Relaxed structures from a DFT study of interstitial C near the interface of SiO2 on the polar faces of 4H-SiC

They can include metastable forms and reference structures, such as a clean host or a free molecule. Learned potentials proposed many of the starting structures, and made any amorphous part.

A periodic cell (C92H8O63Si120), relaxed in r2SCAN:
283
Lattice="11.0972 0 0 -0.4268 11.089 0 -0.8096 0.6209 25.9901" pbc="T T T"
C 4.052 4.641 0.544
C 4.933 1.648 0.645
C 3.155 7.635 0.629
C 7.948 1.04 0.738
C 0.965 5.301 0.727
C 6.13 6.837 0.73
C 8.256 9.01 0.698
C 2.315 10.576 0.741
C 10.84 0.102 0.754
C 1.877 2.385 0.756
C 10.005 3.045 0.778
C 7.023 3.899 0.79
C 9.176 6.064 0.811
C 0.174 8.29 0.798
C 5.295 9.812 0.775
Si 3.618 2.903 1.237
Si 2.744 5.86 1.179
Si 5.721 5.122 1.342
Si 7.833 7.308 1.35
Si 4.864 8.083 1.333
Si 1.885 8.831 1.334
Si 7.023 10.314 1.263
Si 4.03 11.049 1.35
Si 1.449 0.662 1.369
Si 6.59 2.179 1.357
Si 0.597 3.579 1.379
Si 8.733 4.316 1.39
Si -0.233 6.586 1.431
Si 9.967 9.491 1.369
Si 9.625 1.358 1.488
C 2.741 5.848 3.132
C 6.588 2.152 3.241
C 3.612 2.897 3.167
C 5.721 5.105 3.225
C 7.866 7.313 3.235
C 4.868 8.072 3.218
C 1.896 8.811 3.226
C 7.026 10.309 3.187
C 4.028 11.038 3.233
C 1.459 0.668 3.253
C 9.594 1.385 3.325
C 0.611 3.609 3.259
C 8.73 4.355 3.263
C -0.229 6.572 3.285
C 9.989 9.518 3.253
Si 2.332 4.127 3.821
Si 4.439 6.343 3.832
Si 1.488 7.077 3.85
Si 6.583 8.569 3.835
Si 6.164 0.427 3.858
Si 3.176 1.177 3.853
Si 0.203 1.895 3.916
Si 8.293 2.631 3.89
Si 5.3 3.381 3.855
Si 10.439 4.844 3.89
Si 7.433 5.592 3.863
Si 9.572 7.803 3.886
Si 3.598 9.31 3.861
Si 0.608 10.027 3.875
Si 8.718 10.749 3.894
C 2.337 4.126 5.735
C 4.447 6.344 5.734
C 1.486 7.076 5.747
C 6.584 8.565 5.736
C 6.164 0.416 5.753
C 3.177 1.172 5.758
C 0.195 1.898 5.792
C 8.292 2.631 5.771
C 5.306 3.378 5.752
C 10.438 4.851 5.77
C 7.438 5.595 5.753
C 9.578 7.808 5.769
C 3.6 9.306 5.758
C 0.614 10.031 5.771
C 8.718 10.755 5.777
Si 1.475 0.669 6.402
Si 9.574 1.395 6.387
Si 6.581 2.136 6.38
Si 3.605 2.892 6.389
Si 0.634 3.629 6.382
Si 8.724 4.361 6.376
Si 5.723 5.111 6.365
Si 2.755 5.846 6.384
Si -0.222 6.58 6.373
Si 7.859 7.328 6.366
Si 4.878 8.069 6.372
Si 1.901 8.801 6.389
Si 10.004 9.532 6.399
Si 7.009 10.277 6.395
Si 4.031 11.027 6.39
C 5.722 5.114 8.248
C -0.217 6.585 8.25
C 7.858 7.335 8.242
C 1.474 0.673 8.293
C 9.574 1.394 8.26
C 6.578 2.129 8.263
C 3.608 2.888 8.288
C 0.639 3.631 8.261
C 8.728 4.36 8.253
C 2.754 5.845 8.283
C 4.882 8.068 8.268
C 1.902 8.8 8.281
C 10.007 9.538 8.284
C 7.01 10.282 8.288
C 4.03 11.024 8.288
Si 6.989 3.861 8.842
Si 9.158 6.117 8.833
Si 7.871 0.92 8.919
Si 4.878 1.655 8.941
Si 1.905 2.404 8.928
Si 10.036 3.109 8.856
Si 4.029 4.612 8.921
Si 1.048 5.349 8.915
Si 6.16 6.835 8.893
Si 3.184 7.57 8.92
Si 0.194 8.304 8.906
Si 8.293 9.049 8.908
Si 5.305 9.788 8.925
Si 2.327 10.526 8.919
Si -0.668 11.269 8.912
C 10.048 3.099 10.718
C 6.983 3.853 10.692
C 9.159 6.123 10.682
C 7.876 0.925 10.829
C 1.903 2.413 10.835
C 4.034 4.613 10.828
C 1.048 5.346 10.826
C 6.163 6.834 10.79
C 3.189 7.572 10.827
C 0.19 8.299 10.798
C 8.293 9.049 10.804
C 5.307 9.789 10.83
C 2.324 10.528 10.809
C -0.671 11.278 10.805
C 4.877 1.655 10.87
Si 8.73 4.359 11.112
Si 1.469 0.679 11.418
Si 5.768 5.096 11.395
Si -0.261 6.565 11.407
Si 7.879 7.303 11.398
Si 1.893 8.803 11.428
Si 10.011 9.547 11.406
Si 7.018 10.283 11.448
Si 9.584 1.429 11.46
Si 6.604 2.167 11.453
Si 3.597 2.904 11.503
Si 0.601 3.626 11.466
Si 2.761 5.848 11.462
Si 4.899 8.065 11.47
Si 4.019 11.002 11.484
C 8.738 4.343 12.837
C 1.474 0.681 13.276
C 5.813 5.083 13.274
C -0.287 6.538 13.311
C 7.898 7.275 13.295
C 1.876 8.801 13.304
C 10.014 9.563 13.277
C 7.019 10.283 13.338
C 9.582 1.457 13.441
C 6.619 2.18 13.382
C 0.564 3.63 13.423
C 2.781 5.863 13.369
C 4.918 8.06 13.413
C 4.018 10.986 13.407
C 3.579 2.924 13.465
Si 7.633 5.442 13.81
Si 8.353 2.883 13.892
Si 10.193 4.797 13.866
Si 4.553 6.303 13.927
Si 1.419 7.077 13.91
Si 9.594 7.819 13.861
Si 0.616 10.05 13.899
Si 8.727 10.782 13.942
Si 6.168 0.435 13.966
Si 3.162 1.151 13.971
Si 0.224 1.878 14.005
Si 5.344 3.412 13.959
Si 6.66 8.531 13.976
Si 3.556 9.222 14.039
Si 2.247 4.199 14.054
C 8.714 4.41 15.162
H 1.259 7.151 15.357
O 9.537 7.953 15.492
O 0.672 10.219 15.547
O 6.062 0.462 15.582
O 2.959 1.036 15.604
O 5.505 3.612 15.592
O 4.8 6.168 15.555
O 6.989 8.569 15.61
O 8.732 10.528 15.576
O 0.429 1.665 15.668
O 2.004 4.483 15.675
O 3.333 8.957 15.66
Si 8.487 9.016 16.145
Si 1.534 0.552 16.234
H 8.692 4.45 16.248
Si 5.2 4.911 16.508
Si 6.241 0.754 17.145
H 10.396 1.744 17.102
Si 2.419 5.142 17.107
O 2.465 6.758 17.098
Si 3.088 8.258 17.119
O 7.445 1.814 17.33
O 3.902 4.576 17.412
O 6.322 5.265 17.611
O 8.769 8.963 17.71
O 4.888 1.404 17.776
O 4.551 8.203 17.793
O 6.146 10.402 17.825
O 1.229 11.512 17.836
O 10.011 1.518 17.961
O 2.09 9.109 18.07
O 1.522 4.607 18.343
Si 8.611 2.161 18.398
O 8.755 3.781 18.537
Si 5.611 9.089 18.613
O 8.975 6.491 18.717
Si 8.402 7.994 18.946
Si 1.484 10.33 18.945
O 6.787 8.065 19.039
Si 4.567 2.215 19.147
Si 5.917 5.019 19.199
O 3.01 2.625 19.269
O 5.539 3.462 19.366
Si 8.724 5.085 19.501
H 4.828 5.889 19.611
Si 1.903 3.724 19.662
O 0.071 10.025 19.658
O 8.162 1.459 19.789
O 4.904 9.633 19.945
O 7.232 5.239 20.119
O 0.545 3.021 20.201
O 2.519 10.672 20.167
O 4.952 1.208 20.342
O 9.042 8.606 20.283
O 9.81 4.883 20.674
Si 4.067 10.791 20.673
Si -1.001 9.702 20.824
O 2.467 4.658 20.893
Si 8.678 1.178 21.29
Si -0.492 3.616 21.311
O 9.264 10.998 21.325
C 4.338 7.363 21.535
O 9.543 2.485 21.73
O 1.068 6.689 21.791
O 5.39 7.14 21.874
O -0.227 9.021 22.074
O 7.358 0.942 22.221
Si 1.697 5.249 22.203
O 4.529 10.657 22.221
O 0.448 4.217 22.514
Si 0.19 7.635 22.767
Si 5.627 11.522 23.069
O 9.958 6.791 23.201
O 2.625 5.487 23.512
O 5.218 1.578 23.819
O 8.832 4.452 24.096
O 1.115 7.936 24.067
O 9.714 1.997 24.306
O 4.336 3.824 24.31
O 3.893 8.14 24.272
O 6.587 8.165 24.33
O 2.39 10.144 24.329
O 8.699 10.318 24.348
O 6.16 10.617 24.284
O 0.007 11.278 24.322
O 2.653 1.659 24.365
Si 9.59 5.871 24.471
Si 4.12 2.286 24.749
Si 3.792 5.305 24.657
Si 5.223 7.348 24.845
Si 2.417 8.584 24.773
Si 7.28 9.601 24.833
Si 1.516 11.374 24.885
Si 9.615 11.595 24.876
Si 8.781 3.111 25.042
O 7.41 2.157 25.329
O -0.091 5.664 25.283
O 8.547 6.759 25.352
H 0.99 3.024 25.651
H 6.238 4.499 25.684
H -0.656 8.861 25.693
H 4.457 10.437 25.672

A periodic cell (C92H8O63Si120), relaxed in r2SCAN:
283
Lattice="11.0972 0 0 -0.4268 11.089 0 -0.8096 0.6209 25.9901" pbc="T T T"
C 4.033 4.63 0.536
C 4.934 1.635 0.643
C 7.965 1.057 0.726
C 6.118 6.882 0.738
C 3.18 7.624 0.657
C 8.269 9.038 0.704
C 10.857 0.109 0.752
C 1.884 2.382 0.76
C 10.019 3.058 0.777
C 7.02 3.91 0.763
C 0.969 5.312 0.751
C 9.172 6.082 0.794
C 0.183 8.291 0.798
C 5.307 9.817 0.81
C 2.329 10.557 0.751
Si 3.62 2.894 1.246
Si 2.747 5.862 1.201
Si 6.596 2.189 1.338
Si 5.72 5.141 1.298
Si 7.834 7.329 1.34
Si 1.898 8.817 1.336
Si 7.035 10.334 1.279
Si 1.463 0.657 1.37
Si 0.606 3.583 1.387
Si 8.732 4.329 1.371
Si -0.236 6.594 1.437
Si 4.865 8.096 1.393
Si 9.982 9.502 1.372
Si 4.035 11.048 1.368
Si 9.639 1.37 1.484
C 2.747 5.849 3.146
C 6.593 2.159 3.229
C 3.616 2.899 3.17
C 8.732 4.364 3.25
C 5.721 5.116 3.2
C 7.869 7.326 3.23
C 1.901 8.811 3.232
C 7.034 10.32 3.198
C 4.032 11.042 3.247
C 1.468 0.67 3.255
C 9.602 1.393 3.322
C 0.617 3.613 3.265
C -0.228 6.579 3.29
C 4.871 8.084 3.257
C 9.997 9.526 3.256
Si 5.307 3.391 3.845
Si 2.337 4.129 3.829
Si 4.444 6.345 3.841
Si 6.592 8.579 3.847
Si 6.169 0.437 3.862
Si 3.181 1.182 3.861
Si 0.209 1.898 3.917
Si 8.298 2.639 3.882
Si 10.441 4.849 3.889
Si 7.434 5.6 3.851
Si 1.491 7.079 3.857
Si 9.575 7.81 3.888
Si 3.598 9.317 3.88
Si 0.616 10.03 3.879
Si 8.726 10.758 3.897
C 5.311 3.385 5.747
C 2.34 4.129 5.74
C 7.44 5.601 5.746
C 4.451 6.347 5.741
C 6.59 8.572 5.745
C 6.168 0.423 5.756
C 3.18 1.177 5.764
C 0.199 1.901 5.793
C 8.296 2.637 5.766
C 10.44 4.854 5.769
C 1.489 7.079 5.753
C 9.581 7.813 5.772
C 3.602 9.311 5.771
C 0.618 10.034 5.776
C 8.723 10.761 5.78
Si 1.478 0.673 6.406
Si 9.577 1.401 6.387
Si 6.585 2.143 6.38
Si 3.61 2.897 6.391
Si 0.636 3.633 6.384
Si 8.725 4.366 6.374
Si 5.728 5.115 6.366
Si 2.759 5.849 6.389
Si -0.22 6.584 6.375
Si 7.863 7.332 6.368
Si 4.882 8.073 6.378
Si 1.902 8.804 6.397
Si 10.008 9.537 6.402
Si 7.014 10.284 6.4
Si 4.034 11.033 6.397
C 5.725 5.117 8.25
C 7.86 7.338 8.245
C 1.476 0.676 8.296
C 9.575 1.398 8.261
C 6.581 2.134 8.264
C 3.611 2.892 8.29
C 0.641 3.634 8.263
C 8.729 4.364 8.253
C 2.756 5.848 8.287
C -0.216 6.588 8.253
C 4.885 8.071 8.273
C 1.903 8.803 8.287
C 10.009 9.541 8.287
C 7.013 10.287 8.292
C 4.033 11.028 8.293
Si 6.992 3.864 8.844
Si 9.16 6.12 8.836
Si 7.873 0.924 8.921
Si 4.881 1.659 8.944
Si 1.907 2.407 8.93
Si 10.037 3.113 8.857
Si 4.032 4.615 8.924
Si 1.05 5.353 8.918
Si 6.162 6.837 8.896
Si 3.186 7.573 8.924
Si 0.195 8.307 8.91
Si 8.295 9.052 8.911
Si 5.308 9.791 8.929
Si 2.329 10.529 8.922
Si -0.667 11.272 8.915
C 10.048 3.101 10.72
C 6.984 3.855 10.695
C 9.16 6.125 10.685
C 7.877 0.928 10.833
C 1.904 2.415 10.837
C 4.036 4.616 10.831
C 1.049 5.349 10.828
C 6.164 6.836 10.794
C 3.191 7.574 10.831
C 0.191 8.301 10.802
C 8.294 9.051 10.807
C 5.308 9.79 10.833
C 2.324 10.53 10.811
C -0.67 11.28 10.808
C 4.878 1.657 10.873
Si 8.73 4.36 11.115
Si 1.47 0.681 11.42
Si 5.77 5.098 11.399
Si -0.26 6.567 11.411
Si 7.88 7.305 11.401
Si 1.894 8.805 11.431
Si 10.011 9.549 11.41
Si 9.585 1.431 11.464
Si 6.605 2.17 11.457
Si 3.598 2.907 11.506
Si 0.601 3.628 11.466
Si 2.761 5.85 11.464
Si 4.9 8.067 11.473
Si 7.019 10.285 11.452
Si 4.019 11.004 11.485
C 8.737 4.344 12.84
C 1.474 0.682 13.278
C 5.813 5.084 13.279
C -0.287 6.539 13.314
C 7.899 7.276 13.3
C 1.877 8.802 13.307
C 10.014 9.564 13.281
C 7.019 10.284 13.342
C 9.582 1.458 13.445
C 6.618 2.181 13.388
C 0.563 3.631 13.422
C 2.78 5.864 13.37
C 4.918 8.06 13.417
C 4.016 10.985 13.405
C 3.579 2.925 13.468
Si 7.634 5.443 13.814
Si 8.353 2.884 13.896
Si 10.193 4.798 13.868
Si 4.551 6.303 13.929
Si 1.419 7.078 13.912
Si 9.594 7.821 13.866
Si 0.616 10.05 13.901
Si 8.727 10.783 13.947
Si 6.164 0.434 13.967
Si 3.162 1.152 13.972
Si 0.225 1.879 14.006
Si 5.344 3.413 13.964
Si 6.661 8.531 13.981
Si 3.556 9.222 14.042
Si 2.244 4.201 14.054
C 8.715 4.411 15.165
H 1.262 7.153 15.36
O 9.539 7.954 15.497
O 0.673 10.219 15.549
O 6.031 0.45 15.581
O 2.961 1.034 15.606
O 5.501 3.613 15.598
O 4.786 6.165 15.559
O 6.991 8.567 15.615
O 8.732 10.527 15.582
O 0.434 1.668 15.668
O 1.991 4.488 15.672
O 3.336 8.951 15.663
Si 1.536 0.552 16.237
Si 8.489 9.015 16.153
H 8.694 4.452 16.251
Si 5.183 4.909 16.514
Si 6.223 0.741 17.141
H 10.391 1.758 17.068
Si 2.403 5.139 17.108
O 2.458 6.755 17.108
Si 3.095 8.251 17.122
O 7.426 1.804 17.301
O 3.882 4.564 17.411
O 6.289 5.273 17.629
O 8.772 8.96 17.72
O 4.878 1.382 17.795
O 4.561 8.184 17.792
O 6.145 10.393 17.817
O 1.231 11.507 17.838
O 10 1.522 17.922
O 2.11 9.11 18.078
O 1.501 4.596 18.337
Si 8.594 2.14 18.368
O 8.708 3.76 18.523
Si 5.609 9.086 18.613
O 8.94 6.471 18.689
Si 1.486 10.326 18.947
Si 8.407 7.984 18.952
O 6.794 8.084 19.062
Si 4.542 2.203 19.157
Si 5.875 5.019 19.214
O 2.98 2.598 19.255
O 5.502 3.459 19.372
Si 8.68 5.071 19.476
Si 1.865 3.69 19.647
H 4.789 5.886 19.644
O 0.068 10.012 19.643
O 8.157 1.4 19.744
O 4.876 9.641 19.926
O 7.2 5.233 20.118
O 0.495 2.989 20.16
O 2.502 10.668 20.187
O 9.088 8.55 20.293
O 4.924 1.211 20.369
O 9.767 4.86 20.643
Si 4.054 10.787 20.684
Si -0.976 9.669 20.829
O 2.42 4.6 20.898
Si 8.663 1.127 21.25
Si -0.553 3.579 21.264
O 9.257 10.954 21.312
O 9.495 2.447 21.698
O 1.063 6.661 21.745
O 5.565 7.38 21.705
C 4.446 7.498 21.744
O -0.153 9.032 22.076
O 7.342 0.907 22.178
Si 1.607 5.195 22.178
O 4.54 10.63 22.23
O 0.358 4.177 22.476
Si 0.3 7.653 22.774
Si 5.618 11.546 23.057
O 10.048 6.853 23.246
O 2.407 5.382 23.565
O 5.197 1.617 23.762
O 1.341 7.93 23.997
O 8.876 4.48 24.1
O 9.791 2.021 24.313
O 4.183 3.755 24.286
O 4.821 6.193 24.289
O 6.497 8.333 24.321
O 8.698 10.369 24.333
O 6.165 10.754 24.341
O 0.037 11.188 24.338
O 2.634 1.586 24.361
O 2.539 10.118 24.375
Si 9.612 5.912 24.479
Si 4.085 2.231 24.741
Si 3.586 5.184 24.65
Si 2.652 8.537 24.785
Si 7.277 9.705 24.848
Si 5.067 7.697 24.873
Si 1.552 11.291 24.896
Si 9.658 11.606 24.875
Si 8.827 3.128 25.034
O 7.455 2.166 25.314
O -0.083 5.702 25.309
O 8.537 6.798 25.331
H 0.998 3.017 25.655
H 6.234 4.524 25.657
H -0.646 8.861 25.692
H 4.462 10.448 25.708

A periodic cell (C92H8O63Si120, charge -1, net moment 1 μB), relaxed in r2SCAN:
283
Lattice="11.0972 0 0 -0.4268 11.089 0 -0.8096 0.6209 25.9901" pbc="T T T"
C 4.995 1.644 0.646
C 3.235 7.561 0.6
C 4.207 4.615 0.678
C 1.035 5.289 0.734
C 8.347 9.052 0.71
C 2.4 10.518 0.732
C 10.934 0.12 0.761
C 8.03 1.03 0.759
C 1.984 2.382 0.776
C 10.085 3.045 0.809
C 7.122 3.881 0.84
C 6.273 6.862 0.769
C 0.246 8.279 0.811
C 5.369 9.805 0.789
C 9.249 6.061 0.875
Si 2.841 5.835 1.19
Si 3.72 2.898 1.29
Si 4.928 8.061 1.299
Si 1.986 8.77 1.308
Si 7.09 10.315 1.285
Si 4.098 11.029 1.34
Si 1.555 0.642 1.355
Si 6.662 2.167 1.359
Si 0.682 3.568 1.386
Si 8.818 4.31 1.436
Si 5.855 5.138 1.391
Si 7.938 7.339 1.394
Si 10.059 9.504 1.369
Si 9.706 1.357 1.504
Si -0.149 6.58 1.452
C 3.682 2.884 3.211
C 2.804 5.829 3.16
C 4.93 8.062 3.219
C 1.965 8.79 3.227
C 7.086 10.306 3.209
C 4.09 11.03 3.239
C 1.535 0.658 3.254
C 9.661 1.38 3.344
C 6.651 2.143 3.255
C 0.682 3.601 3.275
C 8.8 4.348 3.306
C 5.81 5.113 3.27
C -0.163 6.567 3.311
C 7.944 7.327 3.276
C 10.06 9.521 3.263
Si 2.399 4.117 3.841
Si 4.502 6.34 3.841
Si 6.637 8.565 3.845
Si 6.22 0.421 3.866
Si 3.243 1.166 3.866
Si 0.272 1.884 3.918
Si 8.355 2.623 3.905
Si 5.371 3.381 3.872
Si 10.509 4.837 3.908
Si 7.51 5.599 3.894
Si 1.556 7.066 3.861
Si 9.645 7.807 3.903
Si 3.66 9.296 3.856
Si 0.682 10.017 3.869
Si 8.781 10.743 3.902
C 6.209 0.414 5.767
C 3.226 1.165 5.775
C 0.245 1.892 5.802
C 8.339 2.627 5.79
C 5.359 3.376 5.773
C 2.386 4.12 5.757
C 10.49 4.846 5.791
C 7.493 5.597 5.782
C 4.495 6.342 5.751
C 1.536 7.071 5.765
C 9.631 7.808 5.79
C 6.629 8.563 5.753
C 3.648 9.301 5.766
C 0.665 10.027 5.777
C 8.765 10.751 5.79
Si 1.522 0.663 6.407
Si 9.62 1.391 6.393
Si 6.626 2.132 6.392
Si 3.653 2.887 6.398
Si 0.682 3.623 6.392
Si 8.772 4.358 6.389
Si 5.772 5.111 6.376
Si 2.802 5.842 6.394
Si -0.174 6.578 6.384
Si 7.907 7.331 6.378
Si 4.922 8.066 6.379
Si 1.947 8.797 6.392
Si 10.053 9.532 6.405
Si 7.053 10.275 6.402
Si 4.075 11.02 6.396
C 1.504 0.671 8.302
C 9.604 1.392 8.271
C 6.608 2.127 8.278
C 3.64 2.885 8.302
C 0.67 3.627 8.274
C 8.757 4.358 8.27
C 5.754 5.114 8.263
C 2.784 5.843 8.296
C -0.188 6.584 8.264
C 7.889 7.337 8.258
C 4.912 8.067 8.28
C 1.932 8.799 8.289
C 10.038 9.539 8.295
C 7.04 10.283 8.3
C 4.06 11.021 8.299
Si 9.185 6.117 8.842
Si 7.898 0.92 8.927
Si 4.907 1.652 8.95
Si 1.934 2.401 8.933
Si 10.062 3.108 8.862
Si 7.014 3.859 8.854
Si 4.057 4.61 8.929
Si 1.074 5.348 8.92
Si 6.187 6.835 8.902
Si 3.211 7.57 8.924
Si 0.221 8.304 8.911
Si 8.32 9.051 8.916
Si 5.332 9.786 8.931
Si 2.353 10.525 8.922
Si -0.64 11.268 8.918
C 10.056 3.1 10.724
C 6.99 3.852 10.708
C 9.169 6.125 10.693
C 7.886 0.929 10.842
C 1.916 2.413 10.84
C 4.047 4.614 10.838
C 1.057 5.348 10.831
C 6.174 6.836 10.804
C 3.2 7.576 10.831
C 0.201 8.301 10.806
C 8.303 9.052 10.814
C 5.316 9.79 10.837
C 2.332 10.529 10.811
C -0.66 11.28 10.812
C 4.889 1.653 10.883
Si 8.738 4.359 11.117
Si 1.477 0.68 11.42
Si 5.777 5.099 11.409
Si -0.253 6.568 11.412
Si 7.888 7.306 11.406
Si 1.901 8.807 11.43
Si 10.019 9.549 11.411
Si 9.593 1.432 11.463
Si 6.611 2.168 11.471
Si 3.607 2.904 11.508
Si 0.607 3.625 11.459
Si 2.768 5.852 11.455
Si 4.904 8.068 11.475
Si 7.023 10.287 11.453
Si 4.021 11.001 11.486
C 8.73 4.346 12.842
C 1.466 0.685 13.279
C 5.808 5.091 13.295
C -0.295 6.544 13.319
C 7.894 7.281 13.306
C 1.867 8.806 13.306
C 10.007 9.568 13.283
C 7.006 10.291 13.343
C 9.576 1.463 13.439
C 6.609 2.182 13.417
C 0.554 3.63 13.403
C 2.773 5.869 13.353
C 4.905 8.064 13.421
C 3.998 10.984 13.401
C 3.574 2.926 13.472
Si 7.631 5.447 13.82
Si 8.348 2.887 13.903
Si 10.19 4.8 13.863
Si 4.533 6.308 13.93
Si 1.414 7.081 13.902
Si 9.585 7.828 13.876
Si 0.606 10.055 13.901
Si 8.716 10.793 13.936
Si 6.138 0.427 13.977
Si 3.148 1.153 13.976
Si 0.215 1.884 13.999
Si 5.332 3.423 13.985
Si 2.232 4.204 14.021
Si 6.645 8.536 13.972
Si 3.539 9.223 14.052
C 8.72 4.419 15.165
H 1.258 7.16 15.347
O 9.511 7.978 15.509
O 0.646 10.227 15.549
O 5.92 0.389 15.584
O 2.93 1.035 15.61
O 5.456 3.645 15.621
O 1.937 4.512 15.618
O 4.708 6.177 15.566
O 6.954 8.586 15.606
O 8.709 10.55 15.569
O 0.403 1.679 15.664
O 3.291 8.942 15.672
Si 8.446 9.044 16.138
Si 1.498 0.563 16.239
H 8.704 4.463 16.248
Si 5.082 4.927 16.537
Si 6.074 0.766 17.134
H 10.308 1.791 17.09
Si 2.294 5.142 17.069
O 2.356 6.758 17.121
Si 2.989 8.26 17.133
O 7.327 1.779 17.188
O 3.766 4.566 17.407
O 4.768 1.524 17.741
O 6.133 5.338 17.681
O 8.653 9.036 17.71
O 1.587 0.444 17.843
O 9.872 1.58 17.928
O 4.423 8.206 17.86
O 5.918 10.452 17.904
O 1.981 9.127 18.057
O 1.318 4.531 18.198
Si 8.436 2.194 18.282
O 8.495 3.819 18.346
O 8.769 6.514 18.542
Si 5.451 9.115 18.698
Si 8.269 8.015 18.9
Si 1.381 10.338 18.956
O 6.667 8.122 19.058
Si 4.42 2.262 19.152
O 2.863 2.67 19.298
Si 5.734 5.086 19.273
Si 8.525 5.112 19.322
O 5.353 3.53 19.431
Si 1.68 3.726 19.573
O -0.043 10.023 19.632
O 7.928 1.543 19.672
H 4.686 5.976 19.761
O 0.361 2.946 20.104
O 7.112 5.281 20.096
O 4.763 9.6 20.065
O 8.973 8.534 20.234
O 2.398 10.671 20.192
O 4.825 1.2 20.283
O 9.675 4.858 20.399
O 2.089 4.831 20.711
Si 3.94 10.814 20.732
Si 9.93 9.725 20.76
Si -0.733 3.591 21.133
O 9.035 11.024 21.091
Si 8.465 1.198 21.155
O 9.311 2.497 21.63
O 0.708 6.93 21.587
Si 1.21 5.431 21.947
O 7.202 0.944 22.122
O -0.521 9.181 22.119
O 0.089 4.305 22.316
O 4.381 10.788 22.289
Si -0.047 7.788 22.779
Si 5.551 11.592 23.102
O 9.801 6.812 23.206
O 1.881 5.555 23.389
O 5.29 1.757 23.837
C 2.733 6.426 24.013
O 8.822 4.459 24.133
O 0.825 8.12 24.067
O 3.878 3.813 24.244
O 2.745 1.446 24.34
O 9.863 2.076 24.315
O 6.854 8.301 24.296
O 2.419 9.909 24.294
O 8.743 10.473 24.321
O 6.177 10.711 24.291
O 0.084 11.238 24.331
O 4.22 8.365 24.419
Si 9.563 5.888 24.501
O 5.391 5.968 24.477
Si 2.485 8.232 24.594
Si 4.066 2.29 24.742
Si 3.9 5.317 24.822
Si 7.369 9.757 24.835
Si 5.516 7.553 24.882
Si 1.615 11.159 24.854
Si 9.733 11.663 24.88
Si 8.864 3.123 25.066
O -0.111 5.688 25.301
O 7.534 2.116 25.351
O 8.522 6.726 25.419
H 1.12 3.026 25.668
H 6.357 4.533 25.737
H -0.569 8.833 25.706
H 4.508 10.408 25.686
